Relaxed surfaces of Mg2Br4AsI3 (P-3)

Miller indices refer to the conventional cell with roughly a = 7.7 Å, c = 15.0 Å. A slab's termination, or an adsorbate's site, needn't be the most stable one. Unless it was free, the lattice is the bulk crystal's, which may come from another functional.

A (0001) slab (2 As, 8 Br, 6 I and 4 Mg atoms), relaxed in r2SCAN with the first 8 atoms held:
20
Lattice="7.6654 0 0 -3.8327 6.6384 0 0 0 24.706" pbc="T T F"
As 0 4.426 9.52
I -1.169 2.438 10.747
I 2.306 4.407 10.747
I -1.137 6.432 10.747
Br 1.91 1.115 14.539
Br 5.745 1.097 14.539
Br 0 4.426 14.54
Br 3.843 4.426 14.539
I 4.976 0.204 7.16
I 1.521 2.227 7.16
I 5.001 4.207 7.16
As 3.833 2.213 8.375
Mg 0 0 16.044
Mg -1.913 3.318 16.042
Mg 1.916 3.323 16.042
Mg -0.003 6.636 16.042
Br -0.001 2.212 17.547
Br 3.833 2.213 17.542
Br -1.916 5.533 17.547
Br 1.917 5.531 17.547

A (0001) slab (2 As, 8 Br, 6 I and 4 Mg atoms), relaxed in r2SCAN:
20
Lattice="7.6654 0 0 -3.8327 6.6384 0 0 0 27.3656" pbc="T T F"
As 0 4.426 7.198
I -1.176 2.433 8.32
I 2.314 4.404 8.32
I -1.138 6.44 8.32
Br 1.911 1.115 12.179
Br 5.745 1.098 12.179
Br 0 4.426 12.177
Br 3.842 4.426 12.179
Mg 0 0 13.683
Mg 3.833 0 13.683
Mg -1.916 3.319 13.683
Mg 1.916 3.319 13.683
Br -0.01 2.212 15.187
Br 3.833 2.213 15.189
Br -1.912 5.541 15.187
Br 1.921 5.524 15.187
I 4.97 0.198 19.046
I 1.519 2.235 19.046
I 5.009 4.205 19.046
As 3.833 2.213 20.168

A (10-13) slab (6 As, 24 Br, 18 I and 12 Mg atoms), relaxed in r2SCAN with the first 22 atoms held:
60
Lattice="7.6654 0 0 3.8327 24.4466 0 0 0 27.7843" pbc="T T F"
I 5.36 18.52 12.152
I 10.361 24.022 12.638
As 3.833 21.676 12.802
Br 3.833 10.897 12.922
Br 7.655 10.897 12.924
Br 3.833 5.549 13.042
Br 7.676 5.549 13.04
Mg 3.833 8.223 12.982
Mg 7.665 8.223 12.982
As 7.665 19.216 13.163
I 8.803 16.871 13.326
I 6.138 22.373 13.812
Br 1.921 8.201 14.843
Mg 1.916 5.519 14.907
Mg 5.749 5.519 14.907
Br 5.755 8.187 14.854
I 5.001 14.716 14.86
Br 1.912 2.837 14.971
Br 5.743 2.851 14.961
I 10.329 20.768 14.954
I 9.192 13.112 16.002
I 6.528 18.614 16.488
I 1.149 0.837 7.174
Br 5.757 14.218 7.507
Br 9.589 14.245 7.526
I 9.166 23.673 8.346
I 2.641 4.734 9.004
As 3.782 2.426 9.103
Mg 3.843 13.57 9.065
Mg 7.672 13.576 9.069
Br 3.838 10.961 9.168
Br 7.669 10.965 9.173
As 11.465 24.401 9.325
I 4.961 22.066 9.537
I 6.116 3.095 10.07
Br 5.762 13.642 11.015
Br 9.597 13.624 11.028
I 8.836 20.134 11.016
Br 1.913 8.275 11.11
Br 5.748 8.265 11.114
Mg 1.919 10.959 11.068
Mg 5.747 10.957 11.063
I 2.662 1.405 11.204
As 7.709 16.291 16.67
Mg 3.833 2.783 16.828
Mg 7.666 2.777 16.826
Br 3.83 5.469 16.778
Br 7.667 5.467 16.775
Br 3.851 0.109 16.857
Br 7.675 0.106 16.858
As 3.849 13.788 16.983
I 4.958 11.471 17.165
I 10.015 17.034 17.617
Br 1.922 2.773 18.72
Br 5.754 2.775 18.717
Mg 1.923 0.162 18.81
Mg 5.761 0.162 18.811
I 6.562 15.399 18.83
Br 3.842 23.948 20.364
Br 7.673 23.945 20.356

A (01-13) slab (6 As, 24 Br, 18 I and 12 Mg atoms), relaxed in r2SCAN with the first 23 atoms held:
60
Lattice="7.6654 0 0 -3.8327 24.4466 0 0 0 25.8747" pbc="T T F"
I -1.137 10.728 11.01
Br -1.921 17.273 11.015
Br 1.91 17.258 11.004
I 1.169 5.057 11.376
As 0 7.388 11.529
Br 0 23.515 11.769
Br 3.822 23.517 11.768
I 2.306 12.377 12.184
Mg -1.916 21.743 12.351
Mg 1.916 21.743 12.351
I 5.36 6.662 12.518
Br 0.01 19.969 12.934
Br 3.833 19.97 12.933
As 0 11.65 13.173
I -1.169 13.981 13.326
Br 1.921 1.766 13.687
Br 5.755 1.78 13.698
I 1.137 8.311 13.692
Mg 0 0 14.276
Mg 3.833 0 14.276
I 2.695 16.136 14.86
Br -1.922 22.666 14.854
Br 1.912 22.681 14.865
I 2.642 5.554 7.19
I 1.33 24.331 7.744
As 3.901 2.136 7.842
Br -0.004 18.089 7.88
Br 3.832 18.085 7.882
I 6.102 7.173 8.363
Br 0 14.584 8.529
Br 3.836 14.584 8.535
Mg -1.914 16.274 8.607
Mg 1.916 16.271 8.599
I 1.584 1.407 8.671
As 3.796 6.442 9.351
I 2.621 8.758 9.582
Br -1.914 20.816 9.832
Br 1.919 20.805 9.829
I 4.961 3.157 9.976
Mg -0.002 19.046 10.391
Mg 3.833 19.045 10.396
I 4.988 10.354 15.137
As 3.83 12.673 15.361
Br -0.006 4.517 15.503
Br 3.816 4.517 15.508
I -1.426 17.61 16.028
Mg 1.908 2.748 16.188
Mg 5.747 2.751 16.191
I 1.521 11.947 16.34
Br 0 0.985 16.785
Br 3.829 0.989 16.782
As 3.917 17.037 16.958
I 2.828 19.369 17.147
I 4.985 13.538 17.531
Mg 0.004 5.564 17.881
Mg 3.83 5.562 17.891
Br 5.751 7.248 17.933
Br 1.919 7.258 17.926
Br 1.91 3.771 18.667
Br 5.744 3.766 18.663

A (10-12) slab (6 As, 24 Br, 18 I and 12 Mg atoms), relaxed in r2SCAN with the first 28 atoms held:
60
Lattice="7.6654 0 0 0 19.4241 0 0 0 30.1447" pbc="T T F"
As 0 12.085 11.845
I 6.138 15.308 11.856
Br 1.91 0.939 12.006
Br 5.745 0.926 12.019
I 1.137 9.819 12.47
Br 3.833 3.883 13.259
Br 7.655 3.884 13.26
I 2.664 13.961 13.294
Mg 0 1.274 13.847
Mg 3.833 1.274 13.847
I 5.001 8.011 14.401
Br 0.01 18.089 14.434
Br 3.833 18.089 14.436
I 6.528 12.154 15.224
Br 1.921 1.622 15.676
Br 5.755 1.609 15.689
I 1.527 6.665 15.839
As 0 9.887 15.849
Mg 1.916 18.429 16.27
Mg 5.749 18.429 16.27
As 3.833 7.548 16.69
I 2.306 10.77 16.701
Br 1.912 15.813 16.864
Br 5.743 15.825 16.851
I 4.97 5.281 17.316
I 6.497 9.424 18.139
Br 0 18.77 18.104
Br 3.822 18.77 18.106
Br 5.756 6.024 7.277
Br 1.923 6.05 7.29
Mg 0.005 5.716 8.937
Mg 3.843 5.709 8.934
I 1.141 12.513 9.542
Br 0.002 3.18 9.573
Br 3.837 3.175 9.57
I 2.71 16.693 10.397
Br 1.929 6.163 10.845
Br 5.759 6.176 10.829
As 3.817 14.454 11.027
I 5.348 11.176 11.059
Mg 1.918 3.563 11.427
Mg 5.746 3.558 11.424
Mg -0.001 16.144 18.694
Mg 3.836 16.143 18.694
I 1.161 3.749 19.101
Br 0.009 13.533 19.271
Br 3.852 13.531 19.269
I 2.682 7.816 19.975
I 5.355 2.352 20.536
Br 5.755 16.528 20.546
As 3.847 5.569 20.646
Br 1.925 16.516 20.55
Mg 1.924 13.977 21.169
Mg 5.762 13.988 21.171
As 0.023 3.191 21.361
I 6.142 6.481 21.466
I 1.141 0.945 21.943
Br 0.011 13.656 22.826
Br 3.843 13.653 22.82
I 2.663 5.124 22.927
